Relaxed surfaces of ZnMg3O4 (Pmn21)

Miller indices refer to the conventional cell with roughly a = 6.6 Å, b = 5.7 Å, c = 5.1 Å. A slab's termination, or an adsorbate's site, needn't be the most stable one. Unless it was free, the lattice is the bulk crystal's, which may come from another functional.

A (010) slab with H added as an adsorbate (1 H, 12 Mg, 16 O and 4 Zn atoms, net moment 1 μB), relaxed in r2SCAN with the first 20 atoms held:
33
Lattice="5.108 0 0 0 6.534 0 0 0 23.7864" pbc="T T F"
O 3.143 0 6.014
O 3.154 3.267 5.988
Mg 5.023 3.267 6.071
Zn 4.963 0 6.297
Mg 2.569 1.646 6.81
Mg 2.569 4.888 6.81
O 0.596 1.66 6.894
O 0.596 4.874 6.894
O 3.142 1.626 8.747
O 3.142 4.908 8.747
Mg 0.007 1.648 8.811
Mg 0.007 4.886 8.811
O 0.589 0 9.69
Mg 2.571 0 9.682
O 0.58 3.267 9.722
Zn 2.577 3.267 9.678
Zn 0.023 0 11.609
O 3.134 0 11.565
Mg 0.017 3.267 11.604
O 3.143 3.267 11.596
O 0.594 1.65 12.547
Mg 2.574 1.633 12.511
O 0.594 4.884 12.547
Mg 2.574 4.901 12.51
Mg 0.022 1.569 14.434
O 3.158 1.624 14.409
O 3.158 4.91 14.408
Mg 0.022 4.965 14.433
O 0.631 0 15.311
Mg 2.517 0 15.276
O 0.631 3.267 15.307
Zn 2.723 3.267 15.479
H 0.309 3.266 16.221

A (010) slab (12 Mg, 16 O and 4 Zn atoms), relaxed in r2SCAN with the first 20 atoms held:
32
Lattice="5.108 0 0 0 6.534 0 0 0 23.7864" pbc="T T F"
O 3.143 0 6.014
O 3.154 3.267 5.988
Mg 5.023 3.267 6.071
Zn 4.963 0 6.297
Mg 2.569 1.646 6.81
Mg 2.569 4.888 6.81
O 0.596 1.66 6.894
O 0.596 4.874 6.894
O 3.142 1.626 8.747
O 3.142 4.908 8.747
Mg 0.007 1.648 8.811
Mg 0.007 4.886 8.811
O 0.589 0 9.69
Mg 2.571 0 9.682
O 0.58 3.267 9.722
Zn 2.577 3.267 9.678
Zn 0.023 0 11.609
O 3.134 0 11.565
Mg 0.017 3.267 11.604
O 3.143 3.267 11.596
O 0.588 1.64 12.54
Mg 2.562 1.619 12.477
O 0.589 4.894 12.539
Mg 2.562 4.915 12.477
O 3.151 1.606 14.392
O 3.151 4.928 14.391
Mg 0.016 1.62 14.477
Mg 0.017 4.914 14.476
Zn 2.412 3.267 14.989
Mg 2.47 0 15.219
O 0.601 0 15.302
O 0.591 3.267 15.269
